Relaxed structures: R-3c LaCuO3(11-20) on P4/nmm TaMoN(001)

2 cells of LaCuO3(11-20) on 9 of TaMoN(001), with [1-102] along [100]; the film is strained by +3.5% and −1.1% in the plane and −0.7% along its normal. The learned potential PET-MAD placed the film on the substrate, for up to three pairs of terminations. DFT then relaxed up to 6 Å on each side of the interface, with the rest of the substrate held and the rest of the film rigid, and the same atoms of each slab alone.

The interface (20 Cu, 20 La, 36 Mo, 36 N, 60 O and 36 Ta atoms), relaxed in r2SCAN+rVV10:
208
Lattice="-9.2156 0 0 -3.0719 -9.2156 0 0 0 43.2" pbc="T T F"
N -9.219 -7.686 7.37
N -6.147 -7.686 7.37
N -3.075 -7.686 7.37
N -9.219 -4.615 7.37
N -6.147 -4.615 7.37
N -3.075 -4.615 7.37
N -9.219 -1.543 7.37
N -6.147 -1.543 7.37
N -3.075 -1.543 7.37
Ta -10.754 -6.15 7.733
Ta -7.682 -6.15 7.733
Ta -4.61 -6.15 7.733
Ta -7.682 -3.078 7.733
Ta -4.61 -3.078 7.733
Ta -1.538 -3.078 7.733
Ta -7.682 -0.006 7.733
Ta -4.61 -0.006 7.733
Ta -1.538 -0.006 7.733
Mo -9.22 -7.684 9.564
Mo -6.148 -7.684 9.564
Mo -3.076 -7.684 9.564
Mo -9.22 -4.612 9.564
Mo -6.148 -4.612 9.564
Mo -3.076 -4.612 9.564
Mo -9.22 -1.54 9.564
Mo -6.148 -1.54 9.564
Mo -3.076 -1.54 9.564
Mo -10.758 -6.147 11.05
Mo -7.686 -6.147 11.05
Mo -4.614 -6.147 11.05
Mo -7.686 -3.075 11.05
Mo -4.614 -3.075 11.05
Mo -1.542 -3.075 11.05
Mo -7.686 -0.004 11.05
Mo -4.614 -0.004 11.05
Mo -1.542 -0.004 11.05
Ta -9.216 -7.68 12.885
Ta -6.144 -7.68 12.885
Ta -3.072 -7.68 12.885
Ta -9.216 -4.608 12.885
Ta -6.144 -4.608 12.885
Ta -3.072 -4.608 12.885
Ta -9.216 -1.536 12.885
Ta -6.144 -1.536 12.885
Ta -3.072 -1.536 12.885
N -10.752 -6.144 13.224
N -7.68 -6.144 13.224
N -4.608 -6.144 13.224
N -7.68 -3.072 13.224
N -4.608 -3.072 13.224
N -1.536 -3.072 13.224
N -7.68 0 13.224
N -4.608 0 13.224
N -1.536 0 13.224
N -9.216 -7.68 15.14
N -6.144 -7.68 15.14
N -3.072 -7.68 15.14
N -9.216 -4.608 15.14
N -6.144 -4.608 15.14
N -3.072 -4.608 15.14
N -9.216 -1.536 15.14
N -6.144 -1.536 15.14
N -3.072 -1.536 15.14
Ta -10.752 -6.144 15.478
Ta -7.68 -6.144 15.478
Ta -4.608 -6.144 15.478
Ta -7.68 -3.072 15.478
Ta -4.608 -3.072 15.478
Ta -1.536 -3.072 15.478
Ta -7.68 0 15.478
Ta -4.608 0 15.478
Ta -1.536 0 15.478
Mo -9.213 -7.678 17.326
Mo -6.142 -7.681 17.331
Mo -3.073 -7.676 17.331
Mo -9.211 -4.609 17.328
Mo -6.143 -4.609 17.321
Mo -3.07 -4.613 17.331
Mo -9.214 -1.532 17.324
Mo -6.145 -1.532 17.328
Mo -3.071 -1.53 17.327
Mo -10.753 -9.202 18.785
Mo -7.677 -9.213 18.796
Mo -4.606 -9.211 18.809
Mo -10.745 -6.144 18.805
Mo -7.672 -6.149 18.788
Mo -4.609 -6.15 18.812
Mo -7.679 -3.067 18.774
Mo -4.603 -3.077 18.773
Mo -1.538 -3.061 18.778
Ta -3.085 -4.599 20.655
Ta -6.163 -7.691 20.814
Ta -3.042 -7.686 20.818
Ta -9.213 -4.559 20.812
Ta -3.063 -1.555 20.783
Ta -6.141 -1.544 20.805
N -10.731 -9.213 20.917
N -7.7 -6.143 20.915
N -7.663 -3.062 20.925
N -4.605 -3.119 20.908
N -1.558 -3.064 20.912
Ta -9.205 -1.494 20.906
N -4.618 -9.211 20.98
Ta -9.204 -7.675 20.952
N -10.757 -6.098 20.985
N -4.581 -6.137 20.979
Ta -6.164 -4.648 20.962
N -4.607 -0.005 20.968
O -9.175 -4.429 22.718
O -6.112 -1.588 22.708
O -6.351 -7.655 22.795
O -2.826 -7.7 22.779
O -6.297 -4.759 22.847
O -3.15 -1.793 22.828
O -9.121 -1.412 22.845
O -9.209 -7.682 22.894
Cu -3.651 -3.503 23.541
Cu -11.082 -8.964 23.851
Cu -7.237 -6.206 23.871
La -10.519 -5.777 23.974
La -7.57 -2.97 24.041
Cu -1.595 -1.885 23.976
La -4.652 -0.275 24.002
O -3.549 -5.164 24.25
La -4.556 -7.355 24.266
O -8.108 -5.107 25.144
O -7.023 -0.721 25.113
O -2.049 -0.347 25.16
O -11.45 -7.706 25.426
O -7.035 -7.401 25.361
O -5.17 -3.05 25.372
O -9.866 -2.677 25.387
O -10.562 -5.37 26.383
O -4.483 -0.631 26.45
Cu -9.123 -4.095 26.612
Cu -6.014 -1.758 26.609
Cu -6.043 -8.648 26.654
Cu -2.934 -6.327 26.67
La -2.973 -2.828 26.74
La -9.069 -0.681 26.724
O -4.609 -7.219 26.785
La -6.074 -5.062 26.773
O -7.575 -2.917 26.818
La -9.098 -7.528 26.896
O -3.621 -4.905 27.768
O -8.375 -5.417 27.916
O -2.213 -0.807 27.909
O -6.733 -0.43 27.879
O -6.886 -7.782 28.168
O -11.359 -7.349 28.243
O -9.947 -3.134 28.152
O -5.218 -2.732 28.177
O -6.026 -5.22 29.133
O -9.098 -0.612 29.133
Cu -10.636 -8.673 29.394
La -4.492 -7.519 29.41
Cu -7.564 -6.369 29.395
La -10.635 -5.215 29.381
Cu -4.492 -4.066 29.394
La -7.564 -2.912 29.41
Cu -1.42 -1.761 29.395
La -4.491 -0.607 29.381
O -9.099 -7.523 29.656
O -2.955 -2.915 29.656
O -3.785 -5.469 30.609
O -8.264 -4.964 30.61
O -6.857 -0.861 30.609
O -2.121 -0.356 30.61
O -11.457 -7.768 30.942
O -6.747 -7.285 30.936
O -5.313 -3.16 30.942
O -9.819 -2.678 30.936
O -10.628 -5.231 31.89
O -4.484 -0.624 31.89
Cu -6.036 -8.657 32.095
La -9.102 -7.524 32.145
Cu -2.95 -6.392 32.094
La -6.029 -5.221 32.127
Cu -9.108 -4.05 32.095
La -2.958 -2.917 32.145
Cu -6.022 -1.784 32.094
La -9.101 -0.614 32.127
O -4.498 -7.512 32.342
O -7.57 -2.904 32.342
O -8.371 -5.387 33.166
O -3.668 -5.045 33.165
O -2.228 -0.779 33.166
O -6.74 -0.437 33.165
O -6.845 -7.66 33.788
O -11.368 -7.407 33.789
O -9.917 -3.053 33.788
O -5.224 -2.799 33.789
O -6.02 -5.24 34.627
O -9.091 -0.632 34.627
Cu -10.552 -8.79 34.845
La -4.499 -7.529 34.791
Cu -7.651 -6.273 34.846
La -10.64 -5.227 34.804
Cu -4.408 -4.182 34.845
La -7.571 -2.921 34.791
Cu -1.507 -1.665 34.846
La -4.496 -0.62 34.804
O -9.107 -7.523 34.993
O -2.964 -2.915 34.993
O -3.552 -5.566 35.779
O -8.502 -4.887 35.78
O -6.624 -0.958 35.779
O -2.358 -0.279 35.78

The strained slab of R-3c LaCuO3(11-20) alone (20 Cu, 20 La and 60 O atoms), relaxed in r2SCAN+rVV10:
100
Lattice="-9.2156 0 0 -3.0719 -9.2156 0 0 0 25.92" pbc="T T F"
O -6.612 -7.773 6.574
O -11.568 -7.165 6.575
O -9.683 -3.166 6.574
O -5.423 -2.557 6.574
Cu -10.665 -8.492 7.503
Cu -7.445 -6.396 7.496
O -5.885 -5.286 7.499
Cu -4.521 -3.884 7.503
Cu -1.301 -1.788 7.495
O -8.955 -0.681 7.499
La -4.458 -7.4 7.58
La -10.558 -5.161 7.568
La -7.529 -2.793 7.58
La -4.413 -0.552 7.567
O -9.123 -7.333 7.691
O -2.979 -2.726 7.691
O -3.606 -5.174 8.58
O -8.211 -4.999 8.573
O -6.677 -0.565 8.581
O -2.067 -0.391 8.572
O -11.437 -7.644 9.202
O -6.807 -7.381 9.201
O -5.292 -3.036 9.202
O -9.88 -2.773 9.201
O -10.539 -5.271 10.077
O -4.394 -0.663 10.076
La -9.088 -7.481 10.214
La -6.007 -5.195 10.186
La -2.944 -2.873 10.214
La -9.079 -0.588 10.185
Cu -5.989 -8.652 10.279
Cu -2.925 -6.304 10.281
Cu -9.061 -4.044 10.28
Cu -5.996 -1.696 10.281
O -4.512 -7.378 10.409
O -7.584 -2.771 10.409
O -8.294 -5.4 11.411
O -3.621 -4.924 11.421
O -2.15 -0.792 11.411
O -6.693 -0.316 11.421
O -6.795 -7.738 11.821
O -11.368 -7.268 11.829
O -9.866 -3.131 11.821
O -5.224 -2.66 11.829
O -5.99 -5.19 12.688
O -9.062 -0.582 12.688
Cu -10.601 -8.643 12.95
La -10.599 -5.185 12.936
Cu -4.457 -4.035 12.95
La -4.456 -0.577 12.936
La -4.456 -7.489 12.965
Cu -7.528 -6.338 12.95
La -7.528 -2.881 12.965
Cu -1.384 -1.73 12.95
O -9.064 -7.492 13.211
O -2.92 -2.885 13.211
O -3.75 -5.439 14.165
O -8.229 -4.934 14.166
O -6.822 -0.831 14.165
O -2.085 -0.326 14.166
O -11.421 -7.738 14.497
O -6.712 -7.255 14.492
O -5.277 -3.13 14.497
O -9.784 -2.647 14.492
O -10.592 -5.201 15.446
O -4.449 -0.593 15.446
Cu -2.914 -6.361 15.649
Cu -5.986 -1.753 15.649
Cu -6 -8.627 15.65
La -9.066 -7.494 15.7
La -5.993 -5.191 15.682
Cu -9.072 -4.019 15.65
La -2.922 -2.886 15.7
La -9.065 -0.583 15.682
O -4.462 -7.482 15.898
O -7.534 -2.874 15.898
O -8.336 -5.356 16.721
O -3.632 -5.014 16.72
O -2.192 -0.748 16.721
O -6.704 -0.406 16.72
O -6.809 -7.63 17.343
O -11.333 -7.377 17.345
O -9.881 -3.022 17.343
O -5.189 -2.769 17.345
O -5.984 -5.21 18.182
O -9.056 -0.602 18.182
La -4.464 -7.499 18.347
La -7.536 -2.891 18.347
Cu -10.516 -8.759 18.401
Cu -7.615 -6.242 18.402
La -10.604 -5.197 18.359
Cu -4.372 -4.152 18.401
Cu -1.472 -1.635 18.402
La -4.46 -0.589 18.359
O -9.072 -7.492 18.548
O -2.928 -2.885 18.548
O -3.516 -5.535 19.334
O -8.466 -4.856 19.335
O -6.588 -0.928 19.334
O -2.322 -0.249 19.335

The interface (20 Cu, 20 La, 36 Mo, 36 N, 60 O and 36 Ta atoms), relaxed in r2SCAN+rVV10:
208
Lattice="-9.2156 0 0 -3.0719 -9.2156 0 0 0 43.2" pbc="T T F"
N -9.219 -7.686 7.327
N -6.147 -7.686 7.327
N -3.075 -7.686 7.327
N -9.219 -4.615 7.327
N -6.147 -4.615 7.327
N -3.075 -4.615 7.327
N -9.219 -1.543 7.327
N -6.147 -1.543 7.327
N -3.075 -1.543 7.327
Ta -10.754 -6.15 7.69
Ta -7.682 -6.15 7.69
Ta -4.61 -6.15 7.69
Ta -7.682 -3.078 7.69
Ta -4.61 -3.078 7.69
Ta -1.538 -3.078 7.69
Ta -7.682 -0.006 7.69
Ta -4.61 -0.006 7.69
Ta -1.538 -0.006 7.69
Mo -9.22 -7.684 9.521
Mo -6.148 -7.684 9.521
Mo -3.076 -7.684 9.521
Mo -9.22 -4.612 9.521
Mo -6.148 -4.612 9.521
Mo -3.076 -4.612 9.521
Mo -9.22 -1.54 9.521
Mo -6.148 -1.54 9.521
Mo -3.076 -1.54 9.521
Mo -10.758 -6.147 11.007
Mo -7.686 -6.147 11.007
Mo -4.614 -6.147 11.007
Mo -7.686 -3.075 11.007
Mo -4.614 -3.075 11.007
Mo -1.542 -3.075 11.007
Mo -7.686 -0.004 11.007
Mo -4.614 -0.004 11.007
Mo -1.542 -0.004 11.007
Ta -9.216 -7.68 12.843
Ta -6.144 -7.68 12.843
Ta -3.072 -7.68 12.843
Ta -9.216 -4.608 12.843
Ta -6.144 -4.608 12.843
Ta -3.072 -4.608 12.843
Ta -9.216 -1.536 12.843
Ta -6.144 -1.536 12.843
Ta -3.072 -1.536 12.843
N -10.752 -6.144 13.181
N -7.68 -6.144 13.181
N -4.608 -6.144 13.181
N -7.68 -3.072 13.181
N -4.608 -3.072 13.181
N -1.536 -3.072 13.181
N -7.68 0 13.181
N -4.608 0 13.181
N -1.536 0 13.181
N -9.216 -7.68 15.097
N -6.144 -7.68 15.097
N -3.072 -7.68 15.097
N -9.216 -4.608 15.097
N -6.144 -4.608 15.097
N -3.072 -4.608 15.097
N -9.216 -1.536 15.097
N -6.144 -1.536 15.097
N -3.072 -1.536 15.097
Ta -10.752 -6.144 15.436
Ta -7.68 -6.144 15.436
Ta -4.608 -6.144 15.436
Ta -7.68 -3.072 15.436
Ta -4.608 -3.072 15.436
Ta -1.536 -3.072 15.436
Ta -7.68 0 15.436
Ta -4.608 0 15.436
Ta -1.536 0 15.436
Mo -9.22 -7.675 17.29
Mo -6.151 -7.677 17.282
Mo -3.069 -7.678 17.289
Mo -9.211 -4.609 17.287
Mo -6.151 -4.61 17.289
Mo -3.072 -4.61 17.282
Mo -9.212 -1.534 17.28
Mo -6.147 -1.534 17.283
Mo -3.076 -1.536 17.283
Mo -4.607 -9.212 18.742
Mo -4.618 -6.144 18.74
Mo -7.686 -3.063 18.75
Mo -4.616 -3.079 18.741
Mo -1.528 -3.074 18.731
Mo -10.747 -9.211 18.765
Mo -7.698 -9.21 18.75
Mo -7.692 -6.152 18.764
Mo -10.746 -6.129 18.772
Ta -3.081 -1.527 20.503
Ta -3.096 -7.646 20.556
Ta -9.213 -7.696 20.8
Ta -9.222 -4.586 20.844
Ta -6.18 -4.643 20.765
Ta -3.058 -4.578 20.798
Ta -9.198 -1.531 20.763
N -10.787 -9.174 20.934
Ta -6.145 -7.693 20.874
N -10.78 -6.165 20.947
N -7.711 -6.162 20.949
N -4.578 -6.148 20.906
N -7.685 -3.071 20.908
N -4.596 -3.041 20.909
N -1.544 -3.015 20.873
Ta -6.141 -1.56 20.877
N -4.588 -0.037 20.901
N -1.54 -0.007 20.905
O -6.22 -4.725 22.667
O -2.978 -4.333 22.723
O -9.142 -7.862 22.789
O -6.161 -7.778 22.82
O -9.258 -4.475 22.833
O -6.136 -1.558 22.828
O -9.124 -1.483 22.763
Cu -4.606 -7.198 23.712
Cu -10.894 -5.182 23.808
Cu -8.18 -2.833 23.814
Cu -5.105 -0.159 23.763
La -11.065 -8.71 23.979
La -7.731 -6.119 24.001
La -4.825 -3.682 24.11
O -2.933 -6.57 24.188
La -1.797 -1.585 24.221
O -4.144 -1.421 24.772
O -4.21 -8.729 25.023
O -7.234 -3.856 25.082
O -9.884 -5.844 25.246
O -8.19 -8.242 25.26
O -5.505 -6.173 25.309
O -2.256 -3.606 25.293
O -8.601 -1.677 25.324
O -10.783 -8.519 26.294
O -4.692 -3.823 26.492
Cu -9.277 -7.296 26.59
Cu -6.246 -4.947 26.637
Cu -0.131 -0.358 26.617
La -6.193 -8.272 26.718
La -3.119 -6.114 26.666
La -9.286 -3.872 26.702
Cu -3.177 -2.692 26.701
La -6.275 -1.507 26.821
O -1.764 -1.424 26.812
O -7.777 -6.089 26.864
O -3.815 -8.153 27.841
O -8.631 -8.655 27.914
O -6.925 -3.601 27.878
O -2.448 -4.097 27.96
O -10.187 -6.369 28.07
O -5.405 -6.008 28.102
O -4.068 -1.769 28.079
O -8.485 -1.326 28.086
O -6.242 -8.445 29.108
O -9.314 -3.837 29.108
La -10.851 -8.44 29.356
Cu -4.709 -7.29 29.37
La -7.78 -6.136 29.385
Cu -10.852 -4.986 29.37
La -4.707 -3.832 29.356
Cu -7.781 -2.683 29.37
La -1.636 -1.529 29.385
Cu -4.708 -0.378 29.37
O -3.172 -6.14 29.631
O -6.244 -1.532 29.631
O -4.002 -8.694 30.585
O -8.481 -8.189 30.586
O -7.074 -4.086 30.585
O -2.337 -3.581 30.586
O -5.521 -6.355 30.786
O -8.593 -1.747 30.786
O -9.961 -5.842 30.902
O -3.817 -1.234 30.902
O -10.945 -8.256 31.855
O -4.802 -3.648 31.855
Cu -6.236 -4.96 32.034
Cu -9.308 -0.352 32.034
La -6.223 -8.412 32.12
Cu -9.314 -7.229 32.058
La -3.138 -6.15 32.125
La -9.295 -3.804 32.12
Cu -3.17 -2.621 32.058
La -6.21 -1.542 32.125
O -7.698 -6.195 32.302
O -1.554 -1.587 32.302
O -8.652 -8.589 33.149
O -2.509 -3.981 33.149
O -5.286 -5.898 33.29
O -8.358 -1.291 33.29
O -3.957 -8.316 33.561
O -7.028 -3.708 33.561
O -10.034 -6.151 33.729
O -3.891 -1.543 33.729
O -6.297 -8.301 34.623
O -9.369 -3.694 34.623
La -10.833 -8.486 34.731
La -4.689 -3.878 34.731
Cu -4.747 -7.122 34.825
La -7.724 -6.256 34.779
Cu -1.697 -4.883 34.828
Cu -7.819 -2.514 34.825
La -1.58 -1.648 34.779
Cu -4.768 -0.275 34.828
O -3.016 -6.3 34.892
O -6.088 -1.693 34.892
O -8.761 -8.15 35.757
O -5.668 -5.804 35.813
O -2.618 -3.542 35.757
O -8.739 -1.196 35.813

The strained slab of R-3c LaCuO3(11-20) alone (20 Cu, 20 La and 60 O atoms), relaxed in r2SCAN+rVV10:
100
Lattice="-9.2156 0 0 -3.0719 -9.2156 0 0 0 25.92" pbc="T T F"
O -8.745 -8.104 6.5
O -2.602 -3.497 6.5
O -5.73 -5.845 6.553
O -8.802 -1.237 6.553
La -10.824 -8.542 7.537
O -6.165 -8.542 7.525
Cu -4.808 -7.162 7.479
Cu -1.718 -4.816 7.477
O -9.237 -3.934 7.525
La -4.68 -3.934 7.537
Cu -7.88 -2.554 7.479
Cu -4.79 -0.208 7.477
La -7.789 -6.186 7.599
La -1.646 -1.579 7.599
O -3.278 -5.97 7.659
O -6.349 -1.362 7.659
O -3.909 -8.39 8.587
O -6.98 -3.782 8.587
O -10.165 -6.053 8.703
O -4.022 -1.445 8.703
O -8.424 -8.221 9.042
O -2.28 -3.613 9.042
O -5.621 -6.253 9.172
O -8.693 -1.645 9.172
O -10.789 -8.544 10.05
O -4.645 -3.936 10.05
La -6.237 -8.453 10.184
La -3.174 -6.12 10.169
La -9.309 -3.845 10.184
La -6.245 -1.513 10.169
Cu -9.345 -7.272 10.289
Cu -6.274 -4.933 10.282
Cu -3.202 -2.665 10.289
Cu -0.13 -0.326 10.283
O -7.919 -5.94 10.433
O -1.776 -1.333 10.433
O -3.84 -8.157 11.425
O -6.912 -3.549 11.425
O -8.619 -8.623 11.57
O -2.475 -4.016 11.57
O -10.238 -6.371 11.68
O -4.095 -1.763 11.68
O -5.482 -5.958 11.789
O -8.554 -1.351 11.789
O -6.266 -8.439 12.691
O -9.338 -3.832 12.691
La -10.875 -8.434 12.939
La -4.731 -3.826 12.939
Cu -4.732 -7.285 12.952
La -7.803 -6.131 12.968
Cu -1.66 -4.98 12.953
Cu -7.804 -2.677 12.952
La -1.659 -1.523 12.968
Cu -4.732 -0.372 12.953
O -3.195 -6.134 13.214
O -6.267 -1.526 13.214
O -4.025 -8.688 14.168
O -8.504 -8.183 14.168
O -7.097 -4.08 14.168
O -2.36 -3.575 14.168
O -5.544 -6.349 14.368
O -8.616 -1.742 14.368
O -9.985 -5.836 14.485
O -3.841 -1.228 14.485
O -10.969 -8.251 15.438
O -4.825 -3.643 15.438
Cu -9.337 -7.223 15.64
Cu -6.26 -4.954 15.617
Cu -3.193 -2.616 15.64
Cu -0.116 -0.346 15.617
La -6.247 -8.406 15.703
La -3.161 -6.144 15.708
La -9.319 -3.798 15.703
La -6.233 -1.536 15.708
O -7.721 -6.189 15.885
O -1.578 -1.581 15.885
O -8.676 -8.583 16.732
O -2.532 -3.975 16.732
O -5.309 -5.893 16.873
O -8.381 -1.285 16.873
O -3.98 -8.31 17.144
O -7.052 -3.702 17.144
O -10.058 -6.145 17.311
O -3.914 -1.537 17.311
O -6.32 -8.296 18.205
O -9.392 -3.688 18.205
La -10.857 -8.48 18.314
La -4.713 -3.872 18.314
Cu -4.77 -7.116 18.407
La -7.747 -6.25 18.362
Cu -1.72 -4.877 18.41
Cu -7.842 -2.509 18.407
La -1.604 -1.642 18.362
Cu -4.792 -0.269 18.41
O -3.04 -6.295 18.475
O -6.112 -1.687 18.475
O -8.785 -8.145 19.339
O -2.641 -3.537 19.339
O -5.691 -5.798 19.395
O -8.763 -1.19 19.395
